Relaxed structures from a DFT study of a (100) superlattice of rutile TiO2 and HfO2; 2 and 1 cation planes in turn, stress-free

They can include metastable forms, forms that only their symmetry keeps from distorting, and reference structures, such as a clean host or a free molecule. Many lattices were held, and may come from another functional. Learned potentials proposed many of the starting structures, and made any amorphous part.

A crystal, started in the rutile structure (HfTi2O6), loosely relaxed in PBEsol with the lattice free:
{"group": "P2_1/c", "cell": {"a": 3.069, "b": 13.997, "c": 5.577, "beta": 123.24}, "sites": [["Hf", "2a", 0, 0, 0], ["O", "4e", 0.293, 0.7338, 0.796], ["O", "4e", 0.2967, 0.0696, 0.7955], ["O", "4e", 0.3165, 0.1061, 0.3167], ["Ti", "4e", 0.0513, 0.6701, 0.9951]]}

A crystal, started in the rutile structure (4 Hf, 24 O and 8 Ti atoms), loosely relaxed in PBEsol with the lattice free:
36
Lattice="-0.0001 4.665 -0.0029 -0.0029 -0.0039 6.1331 13.9985 -0.0003 -0.0068" pbc="T T T"
Ti 9.241 0.022 0.104
Ti 0.007 4.645 0.097
Ti 2.241 2.312 1.307
O 8.348 0.949 1.456
O 13.109 0.856 1.469
O 3.649 0.954 1.465
Hf 11.623 2.331 1.471
O 0.895 3.721 1.465
O 5.595 3.709 1.459
O 10.137 3.807 1.465
Ti 7.004 2.353 1.635
O 1.35 1.387 3.004
O 10.648 1.375 2.998
O 6.106 1.474 2.999
O 3.134 3.187 2.994
O 7.895 3.281 2.988
O 12.595 3.286 3
Hf 4.621 4.662 2.995
Ti 9.239 0.02 3.171
Ti 0.005 4.643 3.163
Ti 2.239 2.31 4.374
O 8.347 0.947 4.523
O 13.107 0.854 4.536
O 3.647 0.952 4.532
Hf 11.621 2.329 4.538
O 0.893 3.719 4.532
O 5.594 3.707 4.526
O 10.135 3.806 4.532
Ti 7.002 2.351 4.701
O 1.349 1.385 6.07
O 10.647 1.373 6.064
O 6.105 1.472 6.065
O 3.133 3.185 6.061
O 7.893 3.279 6.055
O 12.593 3.284 6.066
Hf 4.619 4.66 6.061

A crystal, started in the rutile structure (HfTi2O6), relaxed in PBEsol with the lattice free:
{"group": "Pnn2", "cell": {"a": 4.664, "b": 13.998, "c": 3.07}, "sites": [["Hf", "2b", 0, 0.5, 0.0025], ["O", "4c", 0.1834, 0.1061, 0.5038], ["O", "4c", 0.2041, 0.7662, 0.5071], ["O", "4c", 0.2045, 0.4305, 0.5046], ["Ti", "4c", 0.0052, 0.8298, 0.9472]]}

A crystal, started in the rutile structure (HfTi2O6), relaxed in r2SCAN+rVV10 with the lattice free:
{"group": "Pnn2", "cell": {"a": 4.656, "b": 13.976, "c": 3.07}, "sites": [["Hf", "2b", 0, 0.5, 0.001], ["O", "4c", 0.1838, 0.1062, 0.5021], ["O", "4c", 0.2025, 0.7663, 0.504], ["O", "4c", 0.205, 0.4305, 0.5026], ["Ti", "4c", 0.004, 0.8298, 0.9549]]}

A crystal, started in the rutile structure (HfTi2O6), relaxed in LDA with the lattice free:
{"group": "Pnn2", "cell": {"a": 4.625, "b": 13.883, "c": 3.038}, "sites": [["Hf", "2b", 0, 0.5, 0.0008], ["O", "4c", 0.1845, 0.1065, 0.4997], ["O", "4c", 0.2009, 0.7662, 0.5028], ["O", "4c", 0.2065, 0.4303, 0.5023], ["Ti", "4c", 0.0022, 0.8296, 0.9588]]}
